Relaxed structures: P63/mmc Sm(0001) on Fddd TiGe2(111)

11 cells of Sm(0001) on 5 of TiGe2(111), with [1-100] along [01-1]; the film is strained by −0.7% and −2.8% in the plane and +1.1% along its normal. The learned potential PET-MAD placed the film on the substrate, for up to three pairs of terminations. DFT then relaxed up to 6 Å on each side of the interface, with the rest of the substrate held and the rest of the film rigid, and the same atoms of each slab alone.

The interface (Ge60Sm44Ti30), relaxed in r2SCAN+rVV10:
134
Lattice="-3.7083 4.8769 0 -17.4482 -9.7539 0 0 0 35.84" pbc="T T F"
Ge -16.151 -7.12 7.045
Ge -14.887 -2.243 7.045
Ge -9.914 -2.243 7.045
Ge -4.941 -2.243 7.045
Ge -3.676 2.634 7.045
Ge -18.424 -4.405 7.687
Ge -13.451 -4.405 7.687
Ge -8.479 -4.405 7.687
Ge -7.214 0.472 7.687
Ge -2.241 0.472 7.687
Ti -18.576 -6.928 8.11
Ti -13.604 -6.928 8.11
Ti -12.339 -2.051 8.11
Ti -7.366 -2.051 8.11
Ti -6.101 2.826 8.11
Ti -21.028 -4.925 8.998
Ti -16.055 -4.925 8.998
Ti -11.082 -4.925 8.998
Ti -9.817 -0.048 8.998
Ti -4.844 -0.048 8.998
Ge -16.063 -7.547 9.494
Ge -14.798 -2.67 9.494
Ge -9.825 -2.67 9.494
Ge -4.852 -2.67 9.494
Ge -3.588 2.207 9.494
Ge -18.58 -5.547 10.298
Ge -13.607 -5.547 10.298
Ge -12.342 -0.67 10.298
Ge -7.369 -0.67 10.298
Ge -2.396 -0.67 10.298
Ge -18.556 -8.164 10.648
Ge -17.291 -3.287 10.648
Ge -12.318 -3.287 10.648
Ge -7.345 -3.287 10.648
Ge -6.08 1.59 10.648
Ge -16.097 -6.192 11.661
Ge -11.124 -6.192 11.661
Ge -9.859 -1.315 11.661
Ge -4.886 -1.315 11.661
Ge -3.622 3.562 11.661
Ti -16.107 -8.808 11.944
Ti -14.842 -3.931 11.944
Ti -9.869 -3.931 11.944
Ti -8.604 0.946 11.944
Ti -3.632 0.946 11.944
Ti -13.608 -6.869 12.908
Ti -18.606 -6.831 12.884
Ti -12.362 -1.97 12.902
Ti -7.39 -1.962 12.879
Ti -6.138 2.916 12.91
Ge -17.403 -4.536 13.316
Ge -12.373 -4.545 13.322
Ge -11.179 0.343 13.316
Ge -6.171 0.361 13.298
Ge -1.219 0.362 13.316
Ge -16.234 -7.573 14.219
Ge -14.9 -2.747 14.231
Ge -4.974 -2.677 14.197
Ge -3.753 2.152 14.242
Ge -9.98 -2.742 14.257
Ge -8.687 -0.448 14.53
Ge -19.876 -5.351 14.618
Ge -14.889 -5.39 14.575
Ge -3.678 -0.474 14.643
Ge -9.894 -5.37 14.72
Ge -18.756 -8.009 15.643
Ge -17.442 -3.217 15.611
Ge -7.505 -3.172 15.582
Ti -12.428 -5.881 15.657
Ti -11.092 -0.958 15.731
Ti -6.22 -0.918 15.662
Ti -4.929 3.932 15.695
Ti -17.383 -5.802 15.759
Ge -6.208 1.694 15.757
Ge -12.412 -3.181 15.866
Ti -8.733 0.988 16.613
Ti -16.325 -8.752 16.691
Ti -14.845 -4.104 16.71
Ti -3.753 0.829 16.827
Ti -9.941 -4.038 16.945
Ge -9.362 -1.499 17.639
Ge -14.489 -1.707 17.727
Ge -3.408 3.304 17.701
Ge -4.947 -1.515 17.799
Ge -1.34 0.479 17.948
Ge -11.151 0.572 17.928
Ge -12.54 -4.726 18.035
Ge -16.166 -6.035 18.108
Ge -18.606 -5.463 18.25
Ge -7.091 -0.301 18.181
Sm -13.644 -7.546 18.463
Sm -6.095 2.707 18.921
Sm -11.916 -1.984 19.148
Sm -8.998 0.888 19.947
Sm -16.727 -8.938 19.977
Sm -14.495 -4.192 20.173
Sm -8.423 -2.669 20.193
Sm -2.645 1.877 20.171
Sm -10.965 -5.158 20.427
Sm -5.403 -0.433 20.576
Sm -17.353 -5.647 20.909
Sm -12.685 -6.859 22.706
Sm -4.471 3.617 22.726
Sm -12.856 -3.012 22.906
Sm -10.141 -0.838 22.858
Sm -7.275 1.498 23.003
Sm -19.164 -3.837 23.243
Sm -9.553 -4.352 23.338
Sm -6.799 -2.129 23.274
Sm -18.638 -7.506 23.362
Sm -3.884 0.14 23.385
Sm -15.574 -5.207 23.484
Sm -17.352 -9.058 26.108
Sm -14.517 -6.841 26.108
Sm -17.788 -5.511 26.108
Sm -11.681 -4.624 26.108
Sm -14.953 -3.294 26.108
Sm -8.846 -2.407 26.108
Sm -2.739 -1.521 26.108
Sm -12.118 -1.077 26.108
Sm -6.011 -0.19 26.108
Sm -9.282 1.14 26.108
Sm -3.175 2.026 26.108
Sm -16.552 -7.163 28.926
Sm -19.823 -5.833 28.926
Sm -13.716 -4.946 28.926
Sm -7.609 -4.059 28.926
Sm -16.988 -3.616 28.926
Sm -10.881 -2.729 28.926
Sm -4.774 -1.843 28.926
Sm -14.153 -1.399 28.926
Sm -8.046 -0.512 28.926
Sm -1.939 0.374 28.926
Sm -5.21 1.704 28.926

The strained slab of P63/mmc Sm(0001) alone (Sm44), relaxed in r2SCAN+rVV10:
44
Lattice="-3.7083 4.8769 0 -17.4482 -9.7539 0 0 0 21.6" pbc="T T F"
Sm -17.14 -9.187 6.442
Sm -14.305 -6.97 6.444
Sm -17.576 -5.64 6.442
Sm -11.468 -4.754 6.438
Sm -14.741 -3.424 6.443
Sm -8.633 -2.537 6.442
Sm -11.905 -1.209 6.443
Sm -5.797 -0.321 6.441
Sm -9.07 1.009 6.44
Sm -2.963 1.897 6.442
Sm -6.234 3.226 6.441
Sm -18.365 -7.532 9.252
Sm -12.257 -6.645 9.252
Sm -15.531 -5.315 9.253
Sm -9.423 -4.43 9.25
Sm -18.802 -3.986 9.252
Sm -12.694 -3.101 9.252
Sm -6.587 -2.213 9.252
Sm -9.859 -0.883 9.252
Sm -3.752 0.004 9.251
Sm -7.023 1.334 9.251
Sm -4.189 3.551 9.252
Sm -17.137 -9.18 12.259
Sm -14.302 -6.963 12.259
Sm -17.573 -5.633 12.259
Sm -11.466 -4.747 12.259
Sm -14.738 -3.417 12.259
Sm -8.631 -2.53 12.259
Sm -11.903 -1.2 12.259
Sm -5.796 -0.313 12.259
Sm -9.067 1.017 12.259
Sm -2.96 1.904 12.259
Sm -6.232 3.234 12.259
Sm -16.336 -7.285 15.078
Sm -19.608 -5.955 15.078
Sm -13.501 -5.069 15.078
Sm -16.773 -3.739 15.078
Sm -10.666 -2.852 15.078
Sm -4.559 -1.965 15.078
Sm -13.938 -1.522 15.078
Sm -7.831 -0.635 15.078
Sm -1.723 0.252 15.078
Sm -11.102 0.695 15.078
Sm -4.995 1.582 15.078
